Relaxed surfaces of Rb3ClBr2 (P4/mmm)

Miller indices refer to the conventional cell with roughly a = 4.0 Å, c = 12.1 Å. A slab's termination, or an adsorbate's site, needn't be the most stable one. Unless it was free, the lattice is the bulk crystal's, which may come from another functional.

A (111) slab (20 Br, 10 Cl and 30 Rb atoms), relaxed in r2SCAN+rVV10:
60
Lattice="11.3536 0 0 2.8384 12.3743 0 0 0 29.7136" pbc="T T F"
Cl 2.842 11.649 8.187
Rb 2.609 0.977 8.457
Rb 8.75 0.973 8.457
Br 5.678 2.74 8.649
Br 11.36 3.204 8.758
Rb 8.517 5.118 9.23
Rb 2.837 5.152 9.234
Br 5.709 7.113 9.637
Br 11.318 7.208 9.672
Rb 2.841 9.218 10.135
Rb 8.515 9.161 10.358
Cl 5.838 11.104 10.822
Cl 11.19 11.127 10.831
Rb 11.355 0.533 11.237
Rb 5.674 0.61 11.375
Br 2.834 2.581 11.602
Br 8.52 2.586 11.604
Rb 5.674 4.554 12.018
Rb 11.356 4.571 12.005
Br 2.848 6.539 12.473
Br 8.503 6.527 12.509
Rb 5.656 8.549 12.978
Rb 11.377 8.559 12.964
Cl 2.852 10.413 13.455
Cl 8.5 10.396 13.545
Rb 5.671 12.269 13.979
Rb 11.359 12.279 13.968
Br 11.359 1.922 14.427
Br 5.672 1.935 14.463
Rb 2.838 3.908 14.857
Rb 8.515 3.908 14.857
Br 5.672 5.895 15.286
Br 11.358 5.881 15.25
Rb 2.844 7.922 15.735
Rb 8.51 7.912 15.746
Cl 11.369 9.795 16.168
Cl 5.663 9.778 16.258
Rb 2.859 11.642 16.736
Rb 8.492 11.632 16.75
Br 2.828 1.278 17.241
Br 8.527 1.289 17.205
Rb 5.675 3.245 17.709
Rb 11.357 3.262 17.696
Br 2.843 5.236 18.111
Br 8.51 5.231 18.11
Rb 11.357 7.207 18.339
Rb 5.676 7.284 18.476
Cl 2.678 9.087 18.892
Cl 8.679 9.064 18.883
Rb 11.354 11.03 19.356
Rb 5.674 10.973 19.578
Br 5.712 0.609 20.041
Br 11.321 0.703 20.077
Rb 2.84 2.665 20.48
Rb 8.514 2.699 20.484
Br 5.67 4.613 20.956
Br 11.353 5.077 21.064
Rb 3.068 6.839 21.256
Rb 8.28 6.843 21.257
Cl 5.673 8.542 21.527

A (213) slab (14 Br, 7 Cl and 21 Rb atoms), relaxed in r2SCAN+rVV10:
42
Lattice="8.9758 0 0 -1.7952 13.1936 0 0 0 25.8136" pbc="T T F"
Br 8.295 4.856 7.876
Rb 2.025 7.132 7.934
Br 4.722 9.42 7.866
Rb 5.58 2.609 8.134
Rb -1.546 11.715 8.067
Cl 2.9 0.567 8.164
Br 4.403 5.392 9.544
Rb 7.087 7.602 9.529
Br 0.829 9.847 9.533
Rb 3.489 12.085 9.636
Cl 7.976 1.056 9.677
Rb 1.665 3.154 9.658
Br 0.905 6.209 11.249
Rb 3.609 8.442 11.241
Cl 4.51 1.852 11.333
Rb 7.189 3.962 11.302
Br 6.304 10.675 11.278
Rb 0.029 12.937 11.303
Rb 7.181 0.452 12.904
Cl 0.898 2.565 12.907
Rb 3.59 4.677 12.909
Br 6.281 6.935 12.884
Rb 0 9.161 12.907
Br 2.695 11.388 12.93
Rb 3.582 1.167 14.512
Cl 6.261 3.277 14.481
Rb -0.029 5.386 14.51
Br 2.672 7.648 14.535
Rb 5.367 9.881 14.572
Br -0.905 12.114 14.565
Cl 2.795 4.073 16.136
Rb 0.13 1.976 16.156
Rb 5.487 6.238 16.177
Br -0.829 8.476 16.28
Rb 1.889 10.721 16.285
Br 4.573 12.931 16.27
Cl 7.871 4.563 17.65
Rb 5.191 2.52 17.679
Rb 1.546 6.608 17.747
Br 2.476 0.274 17.937
Br 4.253 8.903 17.947
Rb 6.95 11.191 17.879

A (116) slab (14 Br, 7 Cl and 21 Rb atoms), relaxed in r2SCAN+rVV10:
42
Lattice="5.6768 0 0 0 20.8591 0 0 0 25.8952" pbc="T T F"
Br 0 4.907 7.863
Rb 0 1.288 8.02
Rb 0 8.468 7.988
Br 0 11.977 8.007
Rb 0 15.422 8.238
Cl 0 18.726 8.157
Br 2.838 2.161 9.541
Rb 2.838 5.683 9.555
Br 2.838 9.249 9.591
Rb 2.838 19.428 9.636
Cl 2.838 16.075 9.741
Rb 2.838 12.713 9.76
Rb 0 3.499 11.235
Br 0 7.022 11.256
Br 0 20.837 11.327
Rb 0 10.534 11.355
Cl 0 13.922 11.397
Rb 0 17.331 11.373
Rb 2.838 1.16 12.948
Br 2.838 4.672 12.891
Rb 2.838 8.193 12.945
Cl 2.838 11.589 12.948
Rb 2.838 14.986 12.95
Br 2.838 18.507 13.004
Rb 0 5.848 14.523
Cl 0 9.257 14.499
Rb 0 12.645 14.541
Br 0 2.341 14.568
Br 0 16.157 14.64
Rb 0 19.68 14.66
Rb 2.838 10.466 16.136
Cl 2.838 7.103 16.154
Rb 2.838 3.751 16.259
Br 2.838 13.93 16.304
Rb 2.838 17.496 16.34
Br 2.838 0.159 16.354
Cl 0 4.452 17.739
Rb 0 7.757 17.657
Rb 0 1.031 17.876
Br 0 11.202 17.888
Rb 0 14.711 17.907
Br 0 18.272 18.033

A (112) slab (20 Br, 10 Cl and 30 Rb atoms), relaxed in r2SCAN+rVV10:
60
Lattice="11.3536 0 0 0 13.3151 0 0 0 28.7376" pbc="T T F"
Rb -0.001 5.641 7.948
Cl 0.001 12.097 8.204
Br 2.751 7.263 8.682
Br 8.601 7.259 8.688
Rb 2.636 0.329 8.824
Rb 8.718 0.326 8.828
Br 11.351 2.603 9.346
Br 5.679 2.003 9.372
Rb 5.678 8.862 9.569
Rb 11.352 9.283 9.619
Rb 3.01 4.29 10.409
Rb 8.347 4.29 10.423
Cl 3.015 10.905 10.591
Cl 8.347 10.907 10.604
Br 0.002 6.089 11.352
Rb 11.351 12.571 11.444
Br 5.676 6.06 11.45
Rb 5.68 12.574 11.539
Br 2.805 1.22 12.167
Br 8.548 1.21 12.176
Rb 2.826 7.978 12.204
Rb 8.528 7.967 12.208
Rb 11.338 3.062 13.004
Rb 5.694 2.994 13.082
Cl 5.695 9.644 13.146
Cl 11.338 9.697 13.068
Br 2.838 4.853 13.894
Br 8.516 4.861 13.923
Rb 2.845 11.388 13.918
Rb 8.509 11.387 13.95
Rb 0.006 6.773 14.787
Rb 5.67 6.771 14.82
Br 5.678 13.307 14.844
Br 11.352 13.298 14.815
Cl 2.82 8.515 15.592
Rb 2.821 1.85 15.656
Rb 8.531 1.782 15.734
Cl 8.531 8.462 15.67
Rb 5.689 10.181 16.534
Rb 11.34 10.192 16.529
Br 5.71 3.624 16.571
Br 11.321 3.634 16.561
Rb 2.835 5.585 17.198
Rb 8.518 5.588 17.294
Br 2.839 12.1 17.287
Br 8.513 12.07 17.385
Cl 0.168 7.253 18.133
Cl 5.5 7.254 18.146
Rb 0.168 0.554 18.315
Rb 5.506 0.554 18.329
Rb 8.517 8.876 19.119
Rb 2.837 9.297 19.169
Br 8.518 2.241 19.392
Br 2.836 2.841 19.366
Rb 5.88 4.515 19.913
Rb 11.15 4.518 19.909
Br 11.268 10.9 20.049
Br 5.764 10.896 20.055
Cl 8.514 6.063 20.533
Rb 8.516 12.518 20.789

A (110) slab (10 Br, 5 Cl and 15 Rb atoms), relaxed in r2SCAN+rVV10:
30
Lattice="5.6768 0 0 0 12.0443 0 0 0 27.2536" pbc="T T F"
Br 0 3.959 7.849
Br 0 8.085 7.849
Rb 2.838 6.022 7.884
Cl 0 0 8.129
Rb 2.838 1.908 8.058
Rb 2.838 10.136 8.058
Rb 0 6.022 10.712
Cl 2.838 0 10.844
Rb 0 1.922 10.804
Br 2.838 3.991 10.766
Br 2.838 8.054 10.766
Rb 0 10.123 10.804
Cl 0 0 13.627
Rb 2.838 1.914 13.627
Br 0 3.989 13.627
Rb 2.838 6.022 13.627
Br 0 8.056 13.627
Rb 2.838 10.13 13.627
Cl 2.838 0 16.409
Rb 0 1.922 16.45
Rb 0 10.123 16.45
Br 2.838 3.991 16.488
Rb 0 6.022 16.541
Br 2.838 8.054 16.488
Cl 0 0 19.125
Rb 2.838 1.908 19.195
Rb 2.838 10.136 19.195
Br 0 3.959 19.405
Rb 2.838 6.022 19.37
Br 0 8.085 19.405

A (103) slab (10 Br, 5 Cl and 15 Rb atoms), relaxed in r2SCAN+rVV10:
30
Lattice="4.0141 0 0 0 17.0319 0 0 0 27.3945" pbc="T T F"
Br 2.007 4.219 7.918
Rb 0 1.279 8.044
Rb 0 7.126 8.003
Br 2.007 10.008 7.985
Cl 2.007 15.562 8.135
Rb 0 12.858 8.171
Br 2.007 1.385 10.845
Rb 0 4.267 10.784
Br 2.007 7.146 10.838
Rb 0 10.013 10.886
Cl 2.007 12.756 10.895
Rb 0 15.523 10.851
Rb 0 1.42 13.697
Br 2.007 4.305 13.682
Rb 0 7.19 13.73
Cl 2.007 9.936 13.697
Rb 0 12.683 13.664
Br 2.007 15.568 13.713
Br 2.007 1.456 16.55
Rb 0 4.35 16.543
Cl 2.007 7.117 16.5
Rb 0 9.86 16.509
Br 2.007 12.727 16.557
Rb 0 15.606 16.611
Rb 0 7.015 19.224
Cl 2.007 4.311 19.259
Rb 0 1.562 19.35
Br 2.007 9.865 19.409
Rb 0 12.747 19.391
Br 2.007 15.654 19.477

A (113) slab (20 Br, 10 Cl and 30 Rb atoms), relaxed in r2SCAN+rVV10:
60
Lattice="11.3536 0 0 2.8384 14.7504 0 0 0 27.6027" pbc="T T F"
Rb 2.829 6.606 8.048
Rb 11.346 1.485 8.141
Rb 5.71 11.553 8.312
Br 2.667 3.362 8.832
Br 5.524 8.333 8.894
Br 8.63 3.076 8.995
Br 11.506 8.223 8.994
Cl 3.095 13.194 9.078
Cl 8.33 12.929 9.297
Rb 5.878 4.815 10.133
Rb 11.093 14.488 10.209
Rb 11.184 5.023 10.314
Rb 8.761 9.804 10.266
Rb 2.999 0.03 10.435
Rb 2.676 10.034 10.455
Br 2.881 6.592 11.415
Br 5.684 1.639 11.535
Br 11.392 1.606 11.479
Br 8.478 6.611 11.504
Cl 5.614 11.445 11.545
Cl 11.351 11.468 11.63
Rb 8.527 3.233 12.599
Rb 2.846 3.335 12.598
Rb 5.688 8.302 12.603
Rb 2.85 13.078 12.625
Rb 11.363 8.262 12.674
Rb 8.468 12.954 12.658
Br 5.679 4.96 13.746
Br 11.362 4.962 13.807
Cl 2.835 9.842 13.815
Cl 8.519 9.828 13.788
Br 11.346 14.707 13.796
Br 5.675 14.71 13.857
Rb 2.885 6.715 14.944
Rb 11.345 11.407 14.929
Rb 5.669 1.584 15.004
Rb 11.342 1.686 15.004
Rb 8.504 6.592 14.978
Rb 5.665 11.368 15
Cl 11.357 8.202 15.972
Br 2.831 3.28 16.068
Br 8.477 3.313 16.124
Cl 5.739 8.224 16.057
Br 2.876 13.058 16.098
Br 8.472 13.077 16.187
Rb 8.678 9.635 17.147
Rb 5.516 4.889 17.167
Rb 2.592 9.865 17.337
Rb 11.523 14.647 17.289
Rb 11.614 5.181 17.394
Rb 2.637 0.104 17.47
Cl 3.023 6.74 18.306
Cl 8.258 6.475 18.525
Br 11.239 1.843 18.608
Br 11.201 11.446 18.608
Br 5.83 11.336 18.709
Br 5.848 1.557 18.771
Rb 5.644 8.117 19.29
Rb 8.523 3.434 19.462
Rb 8.525 13.063 19.555

A (102) slab (20 Br, 10 Cl and 30 Rb atoms), relaxed in r2SCAN+rVV10 with the first 30 atoms held:
60
Lattice="8.0282 0 0 0 14.4748 0 0 0 32.6006" pbc="T T F"
Br 2.007 12.211 12.352
Br 6.021 12.211 12.352
Rb 0 9.384 12.88
Rb 4.014 9.384 12.88
Cl 2.007 6.682 13.491
Cl 6.021 6.682 13.491
Rb 0 3.981 14.103
Rb 4.014 3.981 14.103
Br 2.007 1.154 14.63
Br 6.021 1.154 14.63
Rb 0 12.807 15.161
Rb 4.014 12.807 15.161
Br 2.007 9.984 15.692
Br 6.021 9.984 15.692
Rb 0 7.157 16.22
Rb 4.014 7.157 16.22
Cl 2.007 4.456 16.831
Cl 6.021 4.456 16.831
Rb 0 1.755 17.443
Rb 4.014 1.755 17.443
Br 2.007 13.402 17.97
Br 6.021 13.402 17.97
Rb 0 10.58 18.501
Rb 4.014 10.58 18.501
Br 2.007 7.758 19.032
Br 6.021 7.758 19.032
Rb 0 4.931 19.56
Rb 4.014 4.931 19.56
Cl 2.007 2.23 20.171
Cl 6.021 2.23 20.171
Br 2.007 5.142 7.917
Rb 0.092 2.493 8.528
Rb 3.922 2.493 8.528
Br 2.007 14.256 8.969
Br 6.021 14.332 8.971
Rb 4.026 11.497 9.603
Rb 8.016 11.497 9.603
Cl 6.021 8.906 10.226
Cl 2.007 9.003 10.272
Rb 0.102 6.349 10.61
Rb 3.912 6.349 10.61
Br 6.021 3.522 10.996
Br 2.007 3.29 11.328
Rb 4.021 0.512 11.816
Rb 8.022 0.512 11.816
Rb 0.004 14.051 20.714
Rb 4.011 14.051 20.714
Br 6.021 11.254 21.23
Br 2.007 11.011 21.558
Rb 4.115 8.195 22.022
Rb 7.927 8.195 22.022
Br 6.021 5.4 22.368
Br 2.007 5.495 22.411
Rb 0.017 2.749 22.848
Rb 3.997 2.749 22.848
Cl 2.007 0.113 23.381
Cl 6.021 0.188 23.386
Rb 4.105 12.146 23.974
Rb 7.938 12.146 23.974
Br 6.021 9.518 24.675

A (113) slab (20 Br, 10 Cl and 30 Rb atoms), relaxed in r2SCAN+rVV10:
60
Lattice="11.3536 0 0 2.8384 14.7504 0 0 0 27.5421" pbc="T T F"
Br 11.327 1.623 7.897
Br 8.451 6.697 7.973
Cl 11.39 11.411 8.226
Rb 8.745 3.505 8.839
Rb 2.559 13.195 8.878
Rb 2.643 3.123 9.011
Rb 11.114 8.387 8.998
Rb 8.753 12.838 9.096
Rb 5.813 8.134 9.249
Br 5.454 4.835 10.104
Br 5.861 14.553 10.054
Br 8.35 0.135 10.26
Br 11.522 5.112 10.256
Cl 3.043 9.689 10.293
Cl 8.356 9.878 10.455
Rb 11.306 1.639 11.343
Rb 8.56 6.66 11.447
Rb 11.417 11.372 11.447
Rb 5.642 1.657 11.518
Rb 2.841 6.648 11.629
Rb 5.644 11.372 11.589
Br 8.533 3.393 12.519
Br 2.846 13.113 12.531
Br 2.773 3.238 12.582
Cl 11.359 8.243 12.611
Br 8.526 13.064 12.631
Cl 5.69 8.123 12.655
Rb 8.524 0.028 13.772
Rb 5.667 4.991 13.751
Rb 11.348 5.002 13.787
Rb 2.844 9.752 13.755
Rb 8.525 9.763 13.791
Rb 5.668 14.726 13.77
Br 5.666 1.689 14.911
Cl 2.833 6.511 14.931
Cl 8.502 6.63 14.887
Br 11.346 1.64 15.011
Br 5.659 11.361 15.023
Br 11.419 11.516 14.96
Rb 11.351 8.106 15.913
Rb 8.548 3.382 15.953
Rb 8.55 13.097 16.024
Rb 2.775 3.381 16.095
Rb 5.632 8.093 16.095
Rb 2.886 13.115 16.199
Cl 5.836 4.876 17.087
Cl 11.149 5.064 17.249
Br 2.67 9.642 17.286
Br 5.842 14.618 17.282
Br 8.738 9.919 17.438
Br 8.331 0.201 17.488
Rb 8.379 6.619 18.293
Rb 5.439 1.916 18.446
Rb 3.079 6.367 18.544
Rb 11.549 11.631 18.531
Rb 11.633 1.558 18.664
Rb 5.447 11.249 18.703
Cl 2.802 3.343 19.316
Br 5.741 8.057 19.569
Br 2.865 13.13 19.645

A (111) slab (20 Br, 10 Cl and 30 Rb atoms), relaxed in r2SCAN+rVV10:
60
Lattice="11.3536 0 0 2.8384 12.3743 0 0 0 29.7136" pbc="T T F"
Rb 11.367 5.945 7.932
Br 2.709 7.781 8.287
Br 8.657 7.753 8.272
Rb 5.699 9.488 8.806
Rb 11.349 9.832 9.01
Cl 8.511 11.62 9.455
Cl 2.829 11.67 9.463
Rb 2.864 1.076 9.836
Rb 8.485 1.168 9.852
Br 11.35 3.3 9.933
Br 5.676 3.195 10.15
Rb 2.992 5.296 10.667
Rb 8.366 5.307 10.671
Br 11.354 7.181 11.185
Br 5.679 7.255 11.284
Rb 2.846 9.205 11.667
Rb 8.512 9.205 11.683
Cl 5.676 11.059 12.128
Cl 11.352 11.063 12.132
Rb 11.363 0.544 12.531
Rb 5.664 0.556 12.531
Br 2.807 2.586 12.942
Br 8.546 2.588 12.948
Rb 11.362 4.561 13.419
Rb 5.669 4.542 13.469
Br 2.833 6.533 13.963
Br 8.522 6.533 13.969
Rb 5.675 8.566 14.448
Rb 11.358 8.553 14.436
Cl 2.838 10.421 14.857
Cl 8.515 10.421 14.857
Rb 5.673 12.289 15.277
Rb 11.355 12.276 15.265
Br 5.67 1.935 15.745
Br 11.359 1.935 15.75
Rb 8.524 3.926 16.245
Rb 2.83 3.907 16.295
Br 5.646 5.88 16.766
Br 11.385 5.882 16.772
Rb 2.829 7.924 17.183
Rb 8.528 7.912 17.183
Cl 5.679 9.779 17.582
Cl 11.355 9.783 17.585
Rb 2.831 11.637 18.047
Rb 8.519 11.637 18.031
Br 8.513 1.213 18.43
Br 2.838 1.287 18.528
Rb 5.826 3.161 19.042
Rb 11.2 3.172 19.047
Br 8.516 5.272 19.564
Br 2.842 5.168 19.78
Rb 5.707 7.3 19.861
Rb 11.328 7.392 19.877
Cl 2.848 9.172 20.251
Cl 8.519 9.222 20.258
Rb 5.682 11.01 20.703
Rb 11.332 11.354 20.908
Br 5.535 0.714 21.442
Br 11.483 0.687 21.427
Rb 2.825 2.523 21.781

A (102) slab (20 Br, 10 Cl and 30 Rb atoms), relaxed in r2SCAN+rVV10 with the first 30 atoms held:
60
Lattice="8.0282 0 0 0 14.4748 0 0 0 32.6006" pbc="T T F"
Rb 0 11.61 12.349
Rb 4.014 11.61 12.349
Cl 2.007 8.909 12.96
Cl 6.021 8.909 12.96
Rb 0 6.208 13.572
Rb 4.014 6.208 13.572
Br 2.007 3.38 14.099
Br 6.021 3.38 14.099
Rb 0 0.558 14.63
Rb 4.014 0.558 14.63
Br 2.007 12.211 15.161
Br 6.021 12.211 15.161
Rb 0 9.384 15.689
Rb 4.014 9.384 15.689
Cl 2.007 6.682 16.3
Cl 6.021 6.682 16.3
Rb 0 3.981 16.912
Rb 4.014 3.981 16.912
Br 2.007 1.154 17.439
Br 6.021 1.154 17.439
Rb 0 12.807 17.97
Rb 4.014 12.807 17.97
Br 2.007 9.984 18.501
Br 6.021 9.984 18.501
Rb 0 7.157 19.029
Rb 4.014 7.157 19.029
Cl 2.007 4.456 19.64
Cl 6.021 4.456 19.64
Rb 0 1.755 20.252
Rb 4.014 1.755 20.252
Rb 0 4.397 7.998
Br 1.982 1.851 8.441
Br 6.046 1.851 8.441
Rb 0 13.671 9.117
Rb 4.014 13.698 9.113
Cl 2.014 11.049 9.696
Cl 6.014 11.049 9.696
Rb 4.014 8.486 10.291
Rb 0 8.554 10.351
Br 1.953 5.724 10.553
Br 6.076 5.724 10.553
Rb 4.014 2.894 10.976
Rb 0 2.693 11.298
Br 2.017 14.416 11.866
Br 6.011 14.416 11.866
Br 1.997 13.424 20.735
Br 6.031 13.424 20.735
Rb 4.014 10.672 21.302
Rb 0 10.471 21.624
Br 2.061 7.641 22.048
Br 5.967 7.641 22.048
Rb 4.014 4.811 22.249
Rb 0 4.879 22.309
Cl 2 2.316 22.905
Cl 6.029 2.316 22.905
Rb 0 14.141 23.487
Rb 4.014 14.169 23.484
Br 2.032 11.514 24.159
Br 5.996 11.514 24.159
Rb 4.014 8.968 24.602

A (110) slab (14 Br, 7 Cl and 21 Rb atoms), relaxed in r2SCAN+rVV10 with the first 18 atoms held:
42
Lattice="5.6768 0 0 0 12.0443 0 0 0 32.9305" pbc="T T F"
Cl 0 0 13.627
Rb 2.838 1.908 13.627
Br 0 3.968 13.627
Rb 2.838 6.022 13.627
Br 0 8.076 13.627
Rb 2.838 10.136 13.627
Cl 2.838 0 16.465
Rb 0 1.908 16.465
Br 2.838 3.968 16.465
Rb 0 6.022 16.465
Br 2.838 8.076 16.465
Rb 0 10.136 16.465
Cl 0 0 19.304
Rb 2.838 1.908 19.304
Br 0 3.968 19.304
Rb 2.838 6.022 19.304
Br 0 8.076 19.304
Rb 2.838 10.136 19.304
Br 0 3.959 7.849
Br 0 8.085 7.849
Rb 2.838 6.022 7.884
Cl 0 0 8.129
Rb 2.838 1.908 8.058
Rb 2.838 10.136 8.058
Rb 0 6.022 10.712
Cl 2.838 0 10.844
Rb 0 1.922 10.804
Br 2.838 3.991 10.766
Br 2.838 8.054 10.766
Rb 0 10.123 10.804
Cl 2.838 0 22.086
Rb 0 1.922 22.127
Rb 0 10.123 22.127
Br 2.838 3.991 22.165
Rb 0 6.022 22.218
Br 2.838 8.054 22.165
Cl 0 0 24.802
Rb 2.838 1.908 24.872
Rb 2.838 10.136 24.872
Rb 2.838 6.022 25.047
Br 0 3.959 25.082
Br 0 8.085 25.082

A (103) slab (14 Br, 7 Cl and 21 Rb atoms), relaxed in r2SCAN+rVV10 with the first 18 atoms held:
42
Lattice="4.0141 0 0 0 17.0319 0 0 0 33.0718" pbc="T T F"
Rb 0 12.705 13.627
Rb 0 1.42 13.697
Br 2.007 4.292 13.73
Cl 2.007 9.936 13.697
Br 2.007 15.581 13.664
Rb 0 7.168 13.767
Cl 2.007 7.098 16.536
Rb 0 9.867 16.466
Br 2.007 12.743 16.503
Rb 0 15.614 16.536
Br 2.007 1.454 16.569
Rb 0 4.33 16.606
Rb 0 7.029 19.305
Br 2.007 9.905 19.342
Rb 0 1.491 19.445
Cl 2.007 4.26 19.375
Rb 0 12.776 19.375
Br 2.007 15.648 19.407
Br 2.007 4.223 7.926
Rb 0 1.289 8.033
Rb 0 7.124 8.02
Br 2.007 10.003 7.986
Cl 2.007 15.566 8.115
Rb 0 12.855 8.153
Br 2.007 1.394 10.836
Rb 0 4.266 10.807
Rb 0 15.53 10.823
Br 2.007 7.135 10.858
Rb 0 10.005 10.892
Cl 2.007 12.756 10.872
Cl 2.007 1.44 22.2
Rb 0 4.192 22.179
Br 2.007 7.061 22.214
Br 2.007 12.803 22.236
Rb 0 15.698 22.249
Rb 0 9.93 22.265
Rb 0 1.341 24.919
Rb 0 12.908 25.039
Cl 2.007 15.662 24.956
Br 2.007 4.194 25.086
Rb 0 7.073 25.052
Br 2.007 9.973 25.146
